Relaxed structures: Fm-3m NaI(100) on I4/mmm Li2CN2(101)

4 cells of NaI(100) on 5 of Li2CN2(101), with [01-1] along [10-1]; the film is strained by +4.8% and +0.7% in the plane and −1.0% along its normal. The learned potential PET-MAD placed the film on the substrate, for up to three pairs of terminations. DFT then relaxed up to 6 Å on each side of the interface, with the rest of the substrate held and the rest of the film rigid, and the same atoms of each slab alone.

The interface (30 C, 24 I, 60 Li, 60 N and 24 Na atoms), relaxed in r2SCAN+rVV10:
198
Lattice="0 9.4536 0 -9.088 4.7268 0 0 0 50.4" pbc="T T F"
Li -5.453 4.276 6.935
Li -1.818 4.276 6.935
Li -7.27 9.003 6.935
Li -3.635 9.003 6.935
Li 0 9.003 6.935
N -3.633 3.525 7.226
N -9.085 8.252 7.226
N -5.45 8.252 7.226
N -1.815 8.252 7.226
N -7.268 12.978 7.226
C -3.634 2.38 7.653
C -9.087 7.107 7.653
C -5.452 7.107 7.653
C -1.817 7.107 7.653
C -7.269 11.834 7.653
N 0 1.229 8.087
N -5.453 5.955 8.087
N -1.818 5.955 8.087
N -7.27 10.682 8.087
N -3.635 10.682 8.087
Li -7.269 5.126 8.489
Li -3.634 5.126 8.489
Li -9.087 9.853 8.489
Li -5.452 9.853 8.489
Li -1.817 9.853 8.489
Li -0.003 1.141 10.149
Li -5.455 5.868 10.149
Li -1.82 5.868 10.149
Li -7.273 10.595 10.149
Li -3.638 10.594 10.149
N -7.272 4.997 10.54
N -3.637 4.997 10.54
N -0.002 4.997 10.54
N -5.454 9.723 10.54
N -1.819 9.723 10.54
C -7.271 3.862 11.001
C -3.636 3.862 11.001
C -0.001 3.862 11.001
C -5.454 8.589 11.001
C -1.819 8.589 11.001
N -3.635 2.727 11.462
N 0 2.727 11.462
N -5.453 7.453 11.462
N -1.818 7.453 11.462
N -7.27 12.18 11.462
Li -1.818 1.848 11.828
Li -7.27 6.575 11.828
Li -3.635 6.575 11.828
Li 0 6.575 11.828
Li -5.453 11.302 11.828
Li -3.635 2.547 13.506
Li 0 2.547 13.506
Li -5.453 7.274 13.506
Li -1.818 7.274 13.506
Li -7.27 12.001 13.506
N -1.818 1.669 13.871
N -7.27 6.396 13.871
N -3.635 6.396 13.871
N 0 6.396 13.871
N -5.453 11.123 13.871
C -7.27 5.26 14.345
C -3.635 5.26 14.345
C 0 5.26 14.345
C -5.453 9.987 14.345
C -1.818 9.987 14.345
N -7.27 4.124 14.818
N -3.635 4.124 14.818
N 0 4.124 14.818
N -5.453 8.851 14.818
N -1.818 8.851 14.818
Li -5.453 3.246 15.183
Li -1.818 3.246 15.183
Li -7.27 7.973 15.183
Li -3.635 7.973 15.183
Li 0 7.973 15.183
Li -7.27 3.945 16.861
Li -3.635 3.945 16.861
Li 0 3.945 16.861
Li -5.453 8.672 16.861
Li -1.818 8.672 16.861
N -5.453 3.067 17.227
N -1.818 3.067 17.227
N -7.27 7.794 17.227
N -3.635 7.794 17.227
N 0 7.794 17.227
C -1.818 1.931 17.7
C -7.27 6.658 17.7
C -3.635 6.658 17.7
C 0 6.658 17.7
C -5.453 11.385 17.7
N -7.27 5.522 18.173
N -3.635 5.522 18.173
N 0 5.522 18.173
N -5.453 10.249 18.173
N -1.818 10.249 18.173
Li -5.453 4.644 18.539
Li -1.818 4.644 18.539
Li -7.27 9.371 18.539
Li -3.635 9.371 18.539
Li 0 9.371 18.539
Li -7.27 5.343 20.217
Li -3.635 5.343 20.217
Li 0 5.343 20.217
Li -5.453 10.07 20.217
Li -1.818 10.07 20.217
N -5.455 4.465 20.579
N -1.817 4.466 20.571
N -7.268 9.191 20.58
N -3.638 9.204 20.601
N -9.085 13.93 20.601
C -3.636 8.059 21.044
C -9.086 12.785 21.044
C -5.467 3.335 21.059
C -1.817 3.337 21.055
C -7.256 8.061 21.059
N -1.817 2.211 21.543
N -7.245 6.932 21.542
N -3.635 6.912 21.484
N -9.087 11.639 21.486
N -5.477 11.659 21.542
Li -5.455 6.035 21.885
Li -1.817 6.041 21.854
Li -9.08 6.082 21.908
Li -7.267 10.761 21.886
Li -3.642 10.809 21.907
Li -3.624 6.705 23.486
Li -0.01 6.706 23.488
Li -1.817 2.13 23.632
Li -7.22 6.811 23.608
Li -5.502 11.54 23.608
N -1.817 5.819 23.907
N -5.427 5.861 23.946
N -7.295 10.589 23.947
N -9.063 6.033 23.962
N -3.659 10.761 23.961
C -0.028 0.116 24.279
C -3.607 9.57 24.275
C -1.816 4.748 24.509
C -5.536 4.763 24.488
C -7.185 9.491 24.488
N -3.554 8.389 24.583
N -0.082 8.389 24.59
Li -1.819 7.544 24.939
N -5.636 3.665 25.036
N -7.084 8.392 25.034
N -1.815 3.672 25.11
Li -5.253 7.514 25.142
Li -7.468 12.241 25.146
Li -3.725 2.833 25.278
Li -8.995 7.56 25.278
Na -6.115 4.092 27.525
Na -6.596 8.818 27.524
Na -1.813 4.041 27.563
I -4.046 6.473 27.62
I -8.664 11.197 27.624
I -8.615 6.305 27.749
I -4.094 11.03 27.749
Na -1.807 8.872 27.8
I -6.344 4.057 30.786
I -1.812 4.073 30.78
Na -4.104 6.425 30.801
I -6.367 8.783 30.786
Na -8.606 11.151 30.802
Na -8.62 6.429 30.853
I -1.812 8.767 30.881
Na -4.091 11.156 30.853
Na -6.356 4.058 33.987
Na -1.812 4.058 33.987
I -8.629 6.422 33.987
I -4.085 6.422 33.987
Na -6.356 8.785 33.987
Na -1.812 8.785 33.987
I -8.629 11.149 33.987
I -4.085 11.149 33.987
I -6.356 4.058 37.146
I -1.812 4.058 37.146
Na -8.629 6.422 37.146
Na -4.085 6.422 37.146
I -6.356 8.785 37.146
I -1.812 8.785 37.146
Na -8.629 11.149 37.146
Na -4.085 11.149 37.146
Na -6.341 4.065 40.334
Na -1.797 4.065 40.334
I -8.627 6.423 40.273
I -4.083 6.423 40.273
Na -6.341 8.792 40.334
Na -1.797 8.792 40.334
I -8.627 11.149 40.273
I -4.083 11.149 40.273
Na -8.621 6.421 43.35
Na -4.077 6.421 43.35
Na -8.621 11.148 43.35
Na -4.077 11.148 43.35
I -6.352 4.056 43.508
I -1.808 4.056 43.508
I -6.352 8.783 43.508
I -1.808 8.783 43.508

The strained slab of Fm-3m NaI(100) alone (24 I and 24 Na atoms), relaxed in r2SCAN+rVV10:
48
Lattice="0 9.4536 0 -9.088 4.7268 0 0 0 30.24" pbc="T T F"
I -8.626 6.423 7.178
I -4.082 6.423 7.178
I -8.626 11.15 7.178
I -4.082 11.15 7.178
Na -6.352 4.059 7.336
Na -1.808 4.059 7.336
Na -6.352 8.785 7.336
Na -1.808 8.785 7.336
I -6.358 4.063 10.414
I -1.814 4.063 10.414
Na -8.629 6.424 10.354
Na -4.085 6.424 10.354
I -6.358 8.79 10.414
I -1.814 8.79 10.414
Na -8.629 11.151 10.354
Na -4.085 11.151 10.354
Na -6.359 4.062 13.54
Na -1.815 4.062 13.54
I -8.631 6.426 13.54
I -4.087 6.426 13.54
Na -6.359 8.789 13.54
Na -1.815 8.789 13.54
I -8.631 11.152 13.54
I -4.087 11.152 13.54
I -6.359 4.062 16.7
I -1.815 4.062 16.7
Na -8.631 6.426 16.7
Na -4.087 6.426 16.7
I -6.359 8.789 16.7
I -1.815 8.789 16.7
Na -8.631 11.152 16.7
Na -4.087 11.152 16.7
I -8.63 6.426 19.827
I -4.086 6.426 19.827
I -8.63 11.153 19.827
I -4.086 11.153 19.827
Na -6.343 4.069 19.888
Na -1.8 4.069 19.888
Na -6.343 8.795 19.888
Na -1.8 8.795 19.888
Na -8.623 6.425 22.904
Na -4.079 6.425 22.904
Na -8.623 11.152 22.904
Na -4.079 11.152 22.904
I -6.354 4.06 23.062
I -1.81 4.06 23.062
I -6.354 8.787 23.062
I -1.81 8.787 23.062
